Relaxed structures from a DFT study of the reaction O-H* + O-Si(OEt)3* → (O)2Si(OEt)2* + EtOH (later ligand exchange; following O-H* + Si(OEt)4 → O-Si(OEt)3* + EtOH; the grafted Si is bonded to one O of the surface) on amorphous SiO2 with 4.1 OH per nm²

They can include metastable forms and reference structures, such as a clean host or a free molecule. Learned potentials proposed many of the starting structures, and made any amorphous part.

A slab (C6H26O63Si30), relaxed in r2SCAN+rVV10 with the first 34 atoms held:
125
Lattice="12.0481 0 0 -0.1842 12.0409 0 0 0 27.5" pbc="T T F"
H 6.495 8.504 6
H 1.397 2.37 6.221
H 5.891 4.253 6.189
H 11.44 11.547 6.235
O 0.269 11.591 6.618
O 0.771 2.226 6.933
O 8.161 3.645 7.092
H 10.633 4.226 7.212
Si 6.606 3.958 7.436
Si 6.571 8.685 7.449
Si 0.771 0.764 7.654
O 7.192 10.182 7.743
H 2.94 4.14 7.884
Si 9.444 3.98 8.027
O 5.941 2.668 8.148
O 7.549 7.546 8.092
O 5.076 8.57 8.086
O 2.237 0.405 8.21
O 6.488 5.182 8.481
O 9.145 0.083 8.704
O 11.695 0.874 8.784
O 9.067 5.368 8.81
O 3.884 10.753 8.875
O 9.703 2.679 8.951
Si 7.654 6.183 8.968
Si 7.948 10.878 9
Si 3.326 0.06 9.347
Si 10.2 1.178 9.301
Si 4.285 9.267 9.312
O 8.806 9.659 9.647
O 2.968 8.441 9.835
O 6.863 11.426 10.101
O 5.329 9.28 10.562
O 2.308 11.819 10.685
Si 3.019 4.297 9.33
O 3.032 5.894 9.443
O 4.471 1.163 9.659
Si 5.367 2.512 9.669
O 4.385 3.743 9.99
O 1.808 3.616 10.17
O 7.335 6.421 10.54
Si 2.864 7.015 10.561
O 6.529 2.614 10.809
O 10.34 1.09 10.904
Si 9.203 9.472 11.211
O 1.416 6.779 11.254
O 10.687 10.012 11.475
O 11.725 3.261 11.551
O 4.144 7.02 11.569
Si 1.29 3.317 11.678
O 9.013 7.962 11.726
Si 7.106 11.48 11.703
O 9.035 3.172 11.778
Si 10.444 2.353 11.925
Si 4.966 8.395 11.907
Si 7.603 2.428 12.015
Si 7.669 7.08 11.974
Si 2.011 0.29 12.139
O 7.949 0.852 12.061
O 8.18 10.354 12.099
O 1.963 1.928 12.224
O 0.324 11.821 12.375
O 6.412 7.99 12.491
O 1.654 4.583 12.665
Si 1.154 6.141 12.722
O 5.856 11.283 12.709
O 3.958 9.243 12.839
Si 11.412 10.604 12.792
O 7.958 6.047 13.178
O 11.672 6.222 13.275
O 0.243 9.356 13.325
O 2.768 11.619 13.259
O 10.708 1.833 13.422
O 7.119 2.761 13.523
O 1.937 7.185 13.706
O 10.316 11.225 13.836
Si 3.371 10.269 13.944
Si 1.157 8.486 14.341
Si 5.959 11.242 14.358
Si 10.304 0.685 14.493
H 8.03 10.396 14.468
Si 8.223 6.405 14.756
Si 11.238 6.599 14.813
O 7.153 10.246 14.842
O 6.223 0.696 14.913
O 8.753 0.984 14.861
Si 7.36 1.841 14.869
O 9.71 7.066 14.861
O 2.281 9.504 14.876
O 4.58 10.648 14.929
H 7.064 8.33 15.118
H 1.952 1.176 15.236
H 2.029 3.666 15.382
O 7.12 7.395 15.368
O 0.114 7.821 15.391
O 8.201 5.039 15.623
O 11.51 5.301 15.713
O 11.255 0.708 15.782
H 3.51 1.722 15.868
H 7.333 3.686 16.031
H 11.692 1.537 16.064
C 2.44 1.668 16.077
O 7.159 2.735 16.18
H 8.958 4.731 16.161
C 1.886 3.054 16.278
O 0.461 2.965 16.542
Si 11.624 4.27 16.944
H 2.29 1.056 16.967
H 2.361 3.555 17.125
O 10.091 3.773 17.164
H 9.319 1.937 17.654
H 0.809 6.87 17.731
H 10.355 6.861 17.926
C 9.71 2.808 18.179
O 0.267 4.939 18.237
H 7.8 3.717 18.54
C 0.317 6.34 18.55
H 10.607 2.504 18.728
C 10.995 6.924 18.81
C 8.682 3.409 19.102
H 11.091 7.979 19.073
H 0.947 6.424 19.436
H 9.088 4.271 19.632
H 10.498 6.407 19.632
H 8.37 2.664 19.837

A slab (C6H26O63Si30), relaxed in r2SCAN+rVV10 with the first 34 atoms held:
125
Lattice="12.0481 0 0 -0.1842 12.0409 0 0 0 27.5" pbc="T T F"
H 6.495 8.504 6
H 1.397 2.37 6.221
H 5.891 4.253 6.189
H 11.44 11.547 6.235
O 0.269 11.591 6.618
O 0.771 2.226 6.933
O 8.161 3.645 7.092
H 10.633 4.226 7.212
Si 6.606 3.958 7.436
Si 6.571 8.685 7.449
Si 0.771 0.764 7.654
O 7.192 10.182 7.743
H 2.94 4.14 7.884
Si 9.444 3.98 8.027
O 5.941 2.668 8.148
O 7.549 7.546 8.092
O 5.076 8.57 8.086
O 2.237 0.405 8.21
O 6.488 5.182 8.481
O 9.145 0.083 8.704
O 11.695 0.874 8.784
O 9.067 5.368 8.81
O 3.884 10.753 8.875
O 9.703 2.679 8.951
Si 7.654 6.183 8.968
Si 7.948 10.878 9
Si 3.326 0.06 9.347
Si 10.2 1.178 9.301
Si 4.285 9.267 9.312
O 8.806 9.659 9.647
O 2.968 8.441 9.835
O 6.863 11.426 10.101
O 5.329 9.28 10.562
O 2.308 11.819 10.685
Si 3.018 4.297 9.328
O 3.033 5.895 9.443
O 4.472 1.162 9.659
Si 5.366 2.512 9.669
O 4.382 3.741 9.99
O 1.801 3.617 10.159
O 7.336 6.422 10.541
Si 2.862 7.016 10.561
O 6.527 2.614 10.81
O 10.338 1.091 10.904
Si 9.203 9.475 11.212
O 1.415 6.778 11.254
O 11.724 3.264 11.549
O 10.685 10.016 11.479
O 4.142 7.021 11.57
Si 1.29 3.317 11.669
O 9.012 7.965 11.728
Si 7.104 11.481 11.702
O 9.033 3.173 11.776
Si 10.443 2.356 11.924
Si 4.964 8.396 11.907
Si 7.602 2.431 12.016
Si 7.668 7.083 11.976
Si 2.01 0.291 12.139
O 7.945 0.854 12.065
O 8.179 10.357 12.099
O 1.963 1.927 12.208
O 0.324 11.822 12.377
O 6.41 7.992 12.491
O 1.666 4.58 12.653
Si 1.161 6.135 12.723
O 5.852 11.281 12.705
O 3.954 9.245 12.836
Si 11.41 10.608 12.798
O 7.959 6.053 13.182
O 11.682 6.199 13.284
O 0.236 9.357 13.333
O 2.765 11.623 13.263
O 10.705 1.837 13.421
O 7.118 2.766 13.524
O 1.938 7.185 13.704
O 10.317 11.232 13.843
Si 3.368 10.27 13.944
Si 1.154 8.483 14.342
Si 5.956 11.242 14.354
Si 10.305 0.694 14.498
H 8.034 10.412 14.468
H 2.284 2.931 14.805
Si 8.221 6.404 14.762
Si 11.259 6.568 14.826
O 7.157 10.253 14.838
O 6.222 0.697 14.905
O 8.756 0.998 14.87
Si 7.355 1.845 14.869
O 9.727 7.014 14.886
O 2.278 9.504 14.876
O 4.58 10.645 14.927
H 7.088 8.355 15.106
H 1.971 1.285 15.385
O 7.144 7.424 15.369
O 0.118 7.809 15.392
C 2.428 2.243 15.638
O 8.157 5.041 15.63
O 11.573 5.275 15.727
O 11.265 0.714 15.78
H 3.5 2.084 15.772
H 7.303 3.688 16.032
H 11.633 1.55 16.127
O 7.142 2.734 16.182
H 8.913 4.743 16.178
O 0.393 2.942 16.749
C 1.827 2.797 16.905
Si 11.599 4.305 17.013
H 2.256 3.768 17.163
O 10.038 3.868 17.179
H 1.92 6.79 17.237
H 1.985 2.123 17.75
H 9.09 2.148 17.761
H 11.57 6.962 17.933
C 9.588 2.99 18.242
O 0.195 5.022 18.305
C 1.648 6.949 18.282
H 1.702 8.021 18.484
H 7.789 4.106 18.598
C 0.255 6.435 18.553
H 10.461 2.615 18.786
H 2.375 6.438 18.914
C 8.65 3.736 19.155
H 9.156 4.58 19.627
H -0.024 6.582 19.598
H 8.285 3.069 19.938

A slab (C6H26O63Si30), relaxed in r2SCAN+rVV10 with the first 34 atoms held:
125
Lattice="12.0481 0 0 -0.1842 12.0409 0 0 0 27.5" pbc="T T F"
H 6.495 8.504 6
H 1.397 2.37 6.221
H 5.891 4.253 6.189
H 11.44 11.547 6.236
O 0.269 11.59 6.618
O 0.771 2.226 6.933
O 8.161 3.645 7.092
H 10.634 4.226 7.212
Si 6.606 3.958 7.436
Si 6.571 8.685 7.449
Si 0.771 0.764 7.654
O 7.192 10.182 7.744
H 2.94 4.14 7.884
Si 9.444 3.98 8.027
O 5.941 2.668 8.148
O 7.549 7.546 8.092
O 5.076 8.57 8.086
O 2.237 0.405 8.21
O 6.488 5.182 8.481
O 9.145 0.083 8.704
O 11.695 0.874 8.784
O 9.067 5.368 8.81
O 3.884 10.753 8.875
O 9.703 2.679 8.951
Si 7.654 6.183 8.968
Si 7.948 10.878 9
Si 3.326 0.06 9.346
Si 10.2 1.178 9.301
Si 4.285 9.267 9.312
O 8.806 9.659 9.647
O 2.968 8.441 9.835
O 6.863 11.426 10.101
O 5.329 9.28 10.562
O 2.308 11.819 10.685
Si 3.02 4.296 9.329
O 3.038 5.894 9.439
O 4.472 1.162 9.659
Si 5.367 2.511 9.669
O 4.385 3.741 9.991
O 1.808 3.617 10.168
O 7.335 6.421 10.54
Si 2.865 7.014 10.558
O 6.529 2.612 10.809
O 10.339 1.09 10.904
O 1.416 6.774 11.245
Si 9.202 9.472 11.212
O 11.724 3.262 11.547
O 10.684 10.012 11.481
O 4.143 7.019 11.569
Si 1.289 3.317 11.676
O 9.012 7.962 11.726
Si 7.104 11.48 11.703
O 9.034 3.172 11.778
Si 10.445 2.355 11.924
Si 4.965 8.394 11.907
Si 7.603 2.428 12.016
Si 7.667 7.079 11.975
Si 2.008 0.288 12.139
O 7.948 0.852 12.064
O 8.177 10.353 12.099
O 1.96 1.926 12.223
O 0.323 11.817 12.378
O 6.41 7.99 12.492
O 1.654 4.582 12.662
Si 1.153 6.141 12.716
O 5.853 11.284 12.707
O 3.957 9.242 12.839
Si 11.406 10.605 12.8
O 7.955 6.047 13.18
O 11.671 6.223 13.265
O 0.229 9.355 13.343
O 2.766 11.618 13.259
O 10.71 1.837 13.421
O 7.116 2.763 13.522
O 1.935 7.188 13.696
O 10.309 11.233 13.84
Si 3.368 10.267 13.945
Si 1.154 8.48 14.345
Si 5.956 11.24 14.355
Si 10.305 0.695 14.497
H 8.027 10.393 14.457
Si 8.221 6.403 14.759
Si 11.239 6.585 14.807
O 7.152 10.246 14.838
O 6.224 0.695 14.91
O 8.756 1 14.87
Si 7.354 1.845 14.87
O 9.712 7.053 14.86
O 2.277 9.502 14.876
O 4.578 10.647 14.928
H 7.064 8.331 15.115
H 2.014 1.204 15.235
H 2.04 3.701 15.355
O 7.126 7.399 15.375
O 0.12 7.8 15.395
O 8.182 5.044 15.635
O 11.504 5.271 15.688
O 11.262 0.717 15.781
H 3.575 1.793 15.822
H 7.305 3.691 16.036
H 11.719 1.538 16.054
C 2.512 1.718 16.058
H 8.959 4.691 16.112
O 7.135 2.738 16.178
C 1.928 3.092 16.257
O 0.51 2.968 16.545
Si 11.614 4.236 16.915
H 2.4 1.114 16.959
H 2.402 3.612 17.093
O 10.088 3.697 17.082
H 9.189 1.947 17.641
H 0.193 6.988 18.042
C 9.685 2.782 18.132
O 0.171 4.931 18.241
H 10.581 2.406 18.636
H 7.881 3.854 18.574
H 10.709 6.312 18.62
C 11.801 6.229 18.695
C 8.762 3.482 19.096
H 9.267 4.317 19.587
H 8.432 2.782 19.865
C 0.202 6.415 20.123
H 1.286 6.319 20.194
H -0.083 7.406 20.479
H 11.794 5.667 20.772

A slab (C6H26O63Si30), relaxed in r2SCAN+rVV10 with the first 34 atoms held:
125
Lattice="12.0481 0 0 -0.1842 12.0409 0 0 0 27.5" pbc="T T F"
H 6.495 8.504 6
H 1.397 2.37 6.221
H 5.891 4.253 6.189
H 11.44 11.547 6.235
O 0.269 11.591 6.618
O 0.771 2.226 6.933
O 8.161 3.645 7.092
H 10.633 4.226 7.212
Si 6.606 3.958 7.436
Si 6.571 8.685 7.449
Si 0.771 0.764 7.654
O 7.192 10.182 7.743
H 2.94 4.14 7.884
Si 9.444 3.98 8.027
O 5.941 2.668 8.148
O 7.549 7.546 8.092
O 5.076 8.57 8.086
O 2.237 0.405 8.21
O 6.488 5.182 8.481
O 9.145 0.083 8.704
O 11.695 0.874 8.784
O 9.067 5.368 8.81
O 3.884 10.753 8.875
O 9.703 2.679 8.951
Si 7.654 6.183 8.968
Si 7.948 10.878 9
Si 3.326 0.06 9.347
Si 10.2 1.178 9.301
Si 4.285 9.267 9.312
O 8.806 9.659 9.647
O 2.968 8.441 9.835
O 6.863 11.426 10.101
O 5.329 9.28 10.562
O 2.308 11.819 10.685
Si 3.019 4.298 9.329
O 3.034 5.895 9.443
O 4.471 1.162 9.659
Si 5.366 2.512 9.669
O 4.384 3.742 9.99
O 1.806 3.618 10.166
O 7.335 6.422 10.541
Si 2.862 7.016 10.561
O 6.529 2.613 10.808
O 10.34 1.091 10.904
Si 9.202 9.474 11.213
O 1.415 6.777 11.254
O 11.725 3.265 11.548
O 10.684 10.016 11.481
O 4.142 7.021 11.57
Si 1.29 3.319 11.674
O 9.012 7.964 11.727
Si 7.104 11.481 11.702
O 9.035 3.173 11.776
Si 10.445 2.357 11.923
Si 4.964 8.396 11.908
Si 7.603 2.43 12.014
Si 7.667 7.082 11.975
Si 2.009 0.289 12.138
O 7.947 0.853 12.064
O 8.178 10.356 12.099
O 1.961 1.927 12.216
O 0.324 11.82 12.377
O 6.41 7.992 12.492
O 1.66 4.581 12.663
Si 1.158 6.137 12.724
O 5.853 11.281 12.706
O 3.955 9.245 12.838
Si 11.408 10.608 12.8
O 7.957 6.052 13.181
O 11.678 6.209 13.284
O 0.233 9.357 13.336
O 2.767 11.623 13.26
O 10.71 1.84 13.42
O 7.119 2.766 13.521
O 1.938 7.188 13.703
O 10.316 11.236 13.844
Si 3.369 10.271 13.944
Si 1.155 8.485 14.343
Si 5.958 11.242 14.355
Si 10.308 0.699 14.498
H 8.034 10.408 14.473
Si 8.222 6.407 14.76
Si 11.247 6.585 14.822
O 7.155 10.25 14.839
O 6.225 0.697 14.906
O 8.758 1.002 14.869
H 1.998 1.679 14.899
Si 7.356 1.847 14.867
O 9.718 7.046 14.869
O 2.278 9.507 14.876
O 4.58 10.648 14.928
H 7.076 8.343 15.113
O 7.135 7.412 15.374
O 0.119 7.814 15.395
O 8.177 5.044 15.629
O 11.526 5.29 15.728
O 11.264 0.724 15.782
H 3.504 1.847 15.809
C 2.417 1.8 15.898
H 2.149 3.936 15.923
H 7.304 3.691 16.031
H 11.686 1.551 16.087
O 7.137 2.739 16.177
H 8.936 4.721 16.156
H 2.155 0.925 16.494
C 1.896 3.062 16.534
O 0.451 2.977 16.647
Si 11.59 4.284 16.984
O 10.056 3.768 17.146
H 2.304 3.212 17.535
H 9.194 1.979 17.644
H 0.696 6.916 17.75
H 10.23 6.852 17.865
C 9.645 2.822 18.166
O 0.166 4.991 18.292
H 7.792 3.829 18.563
C 0.183 6.401 18.566
H 10.533 2.467 18.697
C 10.843 6.969 18.762
H 10.908 8.037 18.976
C 8.666 3.474 19.109
H 0.781 6.52 19.471
H 9.127 4.312 19.632
H 10.334 6.479 19.593
H 8.331 2.746 19.85

A slab (C6H26O63Si30), relaxed in r2SCAN+rVV10 with the first 34 atoms held:
125
Lattice="12.0481 0 0 -0.1842 12.0409 0 0 0 27.5" pbc="T T F"
H 6.495 8.504 6
H 1.397 2.37 6.221
H 5.891 4.253 6.189
H 11.44 11.547 6.235
O 0.269 11.591 6.618
O 0.771 2.226 6.933
O 8.161 3.645 7.092
H 10.633 4.226 7.212
Si 6.606 3.958 7.436
Si 6.571 8.685 7.449
Si 0.771 0.764 7.654
O 7.192 10.182 7.743
H 2.94 4.14 7.884
Si 9.444 3.98 8.027
O 5.941 2.668 8.148
O 7.549 7.546 8.092
O 5.076 8.57 8.086
O 2.237 0.405 8.21
O 6.488 5.182 8.481
O 9.145 0.083 8.704
O 11.695 0.874 8.784
O 9.067 5.368 8.81
O 3.884 10.753 8.875
O 9.703 2.679 8.951
Si 7.654 6.183 8.968
Si 7.948 10.878 9
Si 3.326 0.06 9.347
Si 10.2 1.178 9.301
Si 4.285 9.267 9.312
O 8.806 9.659 9.647
O 2.968 8.441 9.835
O 6.863 11.426 10.101
O 5.329 9.28 10.562
O 2.308 11.819 10.685
Si 3.02 4.298 9.329
O 3.035 5.895 9.442
O 4.471 1.162 9.659
Si 5.367 2.511 9.669
O 4.385 3.743 9.99
O 1.807 3.617 10.166
O 7.334 6.422 10.541
Si 2.863 7.015 10.561
O 6.529 2.611 10.808
O 10.339 1.092 10.904
Si 9.202 9.473 11.213
O 1.415 6.775 11.252
O 11.725 3.266 11.545
O 10.683 10.014 11.483
O 4.142 7.021 11.57
Si 1.29 3.318 11.674
O 9.011 7.963 11.727
Si 7.104 11.481 11.702
O 9.034 3.174 11.774
Si 10.445 2.358 11.921
Si 4.964 8.396 11.908
Si 7.603 2.429 12.015
Si 7.666 7.081 11.975
Si 2.008 0.289 12.139
O 7.947 0.852 12.066
O 8.178 10.355 12.099
O 1.959 1.926 12.216
O 0.322 11.819 12.376
O 6.409 7.992 12.492
O 1.659 4.581 12.662
Si 1.157 6.138 12.722
O 5.852 11.281 12.705
O 3.954 9.245 12.838
Si 11.405 10.609 12.802
O 7.953 6.05 13.181
O 11.677 6.208 13.28
O 0.229 9.358 13.341
O 2.765 11.622 13.261
O 10.71 1.843 13.418
O 7.119 2.766 13.521
O 1.936 7.188 13.702
O 10.311 11.239 13.843
Si 3.368 10.271 13.945
Si 1.154 8.483 14.344
Si 5.958 11.24 14.353
Si 10.309 0.703 14.499
H 8.03 10.393 14.454
Si 8.221 6.403 14.76
Si 11.243 6.582 14.818
O 7.156 10.247 14.837
O 6.23 0.694 14.905
O 8.763 1.013 14.878
H 2.047 1.649 14.939
Si 7.355 1.849 14.869
O 9.715 7.048 14.863
O 2.278 9.504 14.877
O 4.58 10.648 14.927
H 7.073 8.337 15.121
O 7.134 7.405 15.381
O 0.119 7.806 15.396
O 8.177 5.04 15.629
O 11.511 5.283 15.72
O 11.277 0.725 15.775
H 3.552 1.894 15.834
C 2.467 1.825 15.93
H 2.146 3.953 15.862
H 7.291 3.692 16.038
H 11.709 1.55 16.073
H 8.942 4.694 16.132
O 7.123 2.739 16.178
C 1.918 3.101 16.512
H 2.229 0.971 16.565
O 0.477 2.985 16.635
Si 11.582 4.268 16.968
O 10.06 3.71 17.1
H 2.327 3.303 17.504
H 9.165 1.928 17.558
H 10.114 6.764 17.805
H 0.58 6.937 17.788
C 9.662 2.733 18.097
O 0.116 4.985 18.29
H 10.561 2.326 18.571
H 7.868 3.789 18.615
C 0.058 6.391 18.579
C 10.688 6.897 18.725
H 10.699 7.965 18.95
C 8.743 3.366 19.109
H 10.168 6.379 19.531
H 0.614 6.526 19.507
H 9.255 4.151 19.666
H 8.399 2.609 19.816

A slab (C4H20O62Si30), relaxed in r2SCAN+rVV10 with the first 34 atoms held:
116
Lattice="12.0481 0 0 -0.1842 12.0409 0 0 0 27.5" pbc="T T F"
H 6.495 8.504 6
H 1.397 2.37 6.221
H 5.891 4.253 6.189
H 11.44 11.547 6.235
O 0.269 11.591 6.618
O 0.771 2.226 6.933
O 8.161 3.645 7.092
H 10.633 4.226 7.212
Si 6.606 3.958 7.436
Si 6.571 8.685 7.449
Si 0.771 0.764 7.654
O 7.192 10.182 7.743
H 2.94 4.14 7.884
Si 9.444 3.98 8.027
O 5.941 2.668 8.148
O 7.549 7.546 8.092
O 5.076 8.57 8.086
O 2.237 0.405 8.21
O 6.488 5.182 8.481
O 9.145 0.083 8.704
O 11.695 0.874 8.784
O 9.067 5.368 8.81
O 3.884 10.753 8.875
O 9.703 2.679 8.951
Si 7.654 6.183 8.968
Si 7.948 10.878 9
Si 3.326 0.06 9.347
Si 10.2 1.178 9.301
Si 4.285 9.267 9.312
O 8.806 9.659 9.647
O 2.968 8.441 9.835
O 6.863 11.426 10.101
O 5.329 9.28 10.562
O 2.308 11.819 10.685
Si 3.014 4.299 9.329
O 3.014 5.895 9.457
O 4.469 1.165 9.658
Si 5.361 2.515 9.664
O 4.383 3.749 9.986
O 1.805 3.602 10.155
O 7.321 6.411 10.539
Si 2.85 7.021 10.572
O 6.529 2.619 10.794
O 10.348 1.099 10.901
Si 9.195 9.475 11.218
O 1.408 6.787 11.28
O 11.73 3.285 11.544
O 10.673 10.009 11.52
O 4.134 7.03 11.578
O 9.037 3.193 11.743
Si 1.298 3.319 11.671
O 8.996 7.958 11.713
Si 7.107 11.494 11.704
Si 10.447 2.377 11.902
Si 4.961 8.402 11.912
O 7.961 0.866 12.044
Si 7.612 2.441 11.988
Si 7.655 7.077 11.966
Si 2.01 0.29 12.14
O 8.172 10.36 12.105
O 1.953 1.923 12.212
O 0.329 11.804 12.374
O 6.405 7.985 12.497
O 1.694 4.579 12.647
O 5.864 11.318 12.721
Si 1.184 6.128 12.753
O 3.972 9.261 12.85
Si 11.416 10.603 12.828
O 7.945 6.039 13.176
O 2.769 11.629 13.263
O 10.689 1.858 13.398
O 11.72 6.149 13.358
O 0.229 9.346 13.372
O 7.125 2.789 13.491
O 1.963 7.196 13.713
O 10.358 11.259 13.894
Si 3.376 10.287 13.954
Si 1.178 8.48 14.367
Si 5.959 11.28 14.372
Si 10.298 0.734 14.491
H 8.025 10.416 14.502
Si 8.293 6.469 14.711
O 9.715 7.273 14.674
Si 7.355 1.886 14.846
Si 11.201 6.652 14.829
O 6.226 0.739 14.925
O 8.743 1.019 14.851
O 2.294 9.514 14.886
O 7.142 10.273 14.864
O 4.582 10.68 14.937
H 7.034 8.289 15.173
O 7.157 7.357 15.414
O 0.155 7.792 15.425
O 8.54 5.143 15.64
O 11.248 0.868 15.786
O 11.128 5.405 15.855
H 7.404 3.76 15.98
O 7.158 2.835 16.124
H 11.182 1.742 16.201
Si 9.828 4.822 16.638
O 10.078 3.238 16.847
H 9.828 8.082 17.199
H 9.219 1.546 17.607
H 7.883 6.655 17.837
C 9.57 2.504 17.993
O 9.569 5.472 18.085
C 9.594 7.904 18.25
H 8.713 3.032 18.412
C 8.798 6.633 18.434
H 11.512 1.785 18.594
H 9.011 8.756 18.606
H 10.528 7.861 18.811
C 10.665 2.33 19.016
H 11.012 3.299 19.376
H 8.519 6.499 19.48
H 10.286 1.76 19.866

A slab (C4H20O62Si30), relaxed in r2SCAN+rVV10 with the first 34 atoms held:
116
Lattice="12.0481 0 0 -0.1842 12.0409 0 0 0 27.5" pbc="T T F"
H 6.495 8.504 6
H 1.397 2.37 6.221
H 5.891 4.253 6.189
H 11.44 11.547 6.235
O 0.269 11.591 6.618
O 0.771 2.226 6.933
O 8.161 3.645 7.092
H 10.633 4.226 7.212
Si 6.606 3.958 7.436
Si 6.571 8.685 7.449
Si 0.771 0.764 7.654
O 7.192 10.182 7.743
H 2.94 4.14 7.884
Si 9.444 3.98 8.027
O 5.941 2.668 8.148
O 7.549 7.546 8.092
O 5.076 8.57 8.086
O 2.237 0.405 8.21
O 6.488 5.182 8.481
O 9.145 0.083 8.704
O 11.695 0.874 8.784
O 9.067 5.368 8.81
O 3.884 10.753 8.875
O 9.703 2.679 8.951
Si 7.654 6.183 8.968
Si 7.948 10.878 9
Si 3.326 0.06 9.347
Si 10.2 1.178 9.301
Si 4.285 9.267 9.312
O 8.806 9.659 9.647
O 2.968 8.441 9.835
O 6.863 11.426 10.101
O 5.329 9.28 10.562
O 2.308 11.819 10.685
Si 3.014 4.299 9.329
O 3.014 5.895 9.458
O 4.469 1.165 9.658
Si 5.36 2.515 9.663
O 4.383 3.749 9.987
O 1.806 3.603 10.156
O 7.322 6.411 10.539
Si 2.849 7.021 10.573
O 6.53 2.618 10.792
O 10.347 1.098 10.902
Si 9.195 9.476 11.218
O 1.407 6.787 11.28
O 11.729 3.285 11.543
O 10.672 10.011 11.52
O 4.133 7.03 11.578
O 9.037 3.193 11.745
Si 1.297 3.32 11.671
O 8.997 7.96 11.714
Si 7.106 11.494 11.703
Si 10.447 2.377 11.903
Si 4.961 8.401 11.911
O 7.96 0.866 12.045
Si 7.611 2.441 11.987
Si 7.657 7.076 11.966
Si 2.01 0.29 12.141
O 8.171 10.36 12.106
O 1.953 1.924 12.213
O 0.329 11.804 12.376
O 6.405 7.983 12.497
O 1.689 4.58 12.649
O 5.862 11.318 12.72
Si 1.18 6.13 12.753
Si 11.415 10.605 12.829
O 3.974 9.261 12.851
O 7.951 6.039 13.175
O 2.77 11.63 13.262
O 10.691 1.858 13.398
O 11.717 6.154 13.36
O 0.225 9.347 13.376
O 7.12 2.79 13.488
O 1.96 7.197 13.714
O 10.354 11.261 13.892
Si 3.377 10.287 13.954
Si 1.176 8.481 14.369
Si 5.958 11.279 14.37
Si 10.296 0.735 14.491
H 8.019 10.401 14.476
Si 8.295 6.466 14.712
O 9.713 7.277 14.687
Si 7.35 1.888 14.844
Si 11.2 6.656 14.832
O 6.225 0.737 14.924
O 8.742 1.028 14.851
O 2.293 9.515 14.886
O 7.143 10.271 14.86
O 4.582 10.68 14.937
H 7.027 8.28 15.174
O 7.151 7.348 15.414
O 0.157 7.792 15.43
O 8.546 5.138 15.636
O 11.243 0.866 15.788
O 11.13 5.405 15.856
H 7.399 3.762 15.978
O 7.144 2.839 16.119
H 11.173 1.738 16.207
Si 9.832 4.809 16.633
O 10.068 3.225 16.844
H 9.159 7.413 17.494
H 9.24 1.517 17.597
H 6.989 6.259 17.919
C 9.54 2.491 17.984
O 9.583 5.454 18.086
H 8.649 2.995 18.358
C 9.037 6.755 18.362
H 11.486 1.862 18.667
C 7.582 6.643 18.749
H 7.189 7.628 19.012
C 10.598 2.367 19.051
H 9.633 7.17 19.176
H 10.883 3.35 19.425
H 7.466 5.981 19.608
H 10.209 1.779 19.884

A slab (C4H20O62Si30), relaxed in r2SCAN+rVV10 with the first 34 atoms held:
116
Lattice="12.0481 0 0 -0.1842 12.0409 0 0 0 27.5" pbc="T T F"
H 6.495 8.504 6
H 1.397 2.37 6.221
H 5.891 4.253 6.189
H 11.44 11.547 6.235
O 0.269 11.591 6.618
O 0.771 2.226 6.933
O 8.161 3.645 7.092
H 10.633 4.226 7.212
Si 6.606 3.958 7.436
Si 6.571 8.685 7.449
Si 0.771 0.764 7.654
O 7.192 10.182 7.743
H 2.94 4.14 7.884
Si 9.444 3.98 8.027
O 5.941 2.668 8.148
O 7.549 7.546 8.092
O 5.076 8.57 8.086
O 2.237 0.405 8.21
O 6.488 5.182 8.481
O 9.145 0.083 8.704
O 11.695 0.874 8.784
O 9.067 5.368 8.81
O 3.884 10.753 8.875
O 9.703 2.679 8.951
Si 7.654 6.183 8.968
Si 7.948 10.878 9
Si 3.326 0.06 9.347
Si 10.2 1.178 9.301
Si 4.285 9.267 9.312
O 8.806 9.659 9.647
O 2.968 8.441 9.835
O 6.863 11.426 10.101
O 5.329 9.28 10.562
O 2.308 11.819 10.685
Si 3.014 4.299 9.329
O 3.017 5.895 9.456
O 4.47 1.164 9.658
Si 5.361 2.515 9.664
O 4.382 3.748 9.987
O 1.805 3.605 10.156
O 7.322 6.412 10.54
Si 2.851 7.02 10.571
O 6.53 2.618 10.793
O 10.346 1.098 10.902
Si 9.195 9.476 11.218
O 1.408 6.787 11.276
O 11.728 3.283 11.542
O 10.673 10.01 11.518
O 4.134 7.029 11.577
O 9.036 3.192 11.745
Si 1.296 3.32 11.671
O 8.997 7.96 11.714
Si 7.105 11.494 11.704
Si 10.446 2.375 11.904
Si 4.961 8.401 11.912
O 7.959 0.866 12.046
Si 7.61 2.441 11.989
Si 7.657 7.076 11.967
Si 2.009 0.29 12.14
O 8.171 10.36 12.105
O 1.953 1.924 12.212
O 0.328 11.805 12.375
O 6.405 7.984 12.498
O 1.685 4.581 12.649
Si 1.178 6.132 12.748
O 5.861 11.317 12.72
Si 11.415 10.605 12.827
O 3.972 9.26 12.85
O 7.95 6.038 13.175
O 11.711 6.163 13.346
O 2.768 11.629 13.262
O 10.69 1.856 13.399
O 0.227 9.348 13.373
O 7.12 2.789 13.491
O 1.959 7.196 13.71
O 10.354 11.26 13.891
Si 3.376 10.287 13.954
Si 1.175 8.481 14.366
Si 5.957 11.279 14.37
Si 10.293 0.733 14.492
H 8.018 10.4 14.479
Si 8.292 6.46 14.714
O 9.709 7.274 14.691
O 8.739 1.023 14.85
Si 7.349 1.887 14.846
Si 11.197 6.656 14.822
O 6.222 0.737 14.923
O 2.292 9.513 14.885
O 7.141 10.27 14.86
O 4.581 10.679 14.937
H 7.019 8.266 15.178
O 7.146 7.335 15.418
O 0.153 7.791 15.425
O 8.552 5.128 15.63
O 11.24 0.861 15.79
O 11.139 5.395 15.835
H 7.401 3.757 15.99
O 7.147 2.832 16.125
H 11.168 1.732 16.21
Si 9.843 4.807 16.621
O 10.058 3.224 16.847
H 9.19 1.549 17.63
H 8.494 7.185 17.692
C 9.546 2.508 18.005
H 10.227 7.453 17.969
O 9.613 5.478 18.068
C 9.354 6.874 18.292
H 8.692 3.047 18.416
H 11.488 1.794 18.608
C 10.641 2.339 19.028
H 10.987 3.309 19.387
C 9.086 7.086 19.761
H 10.262 1.771 19.88
H 8.882 8.14 19.955
H 8.221 6.502 20.077
H 9.947 6.782 20.357
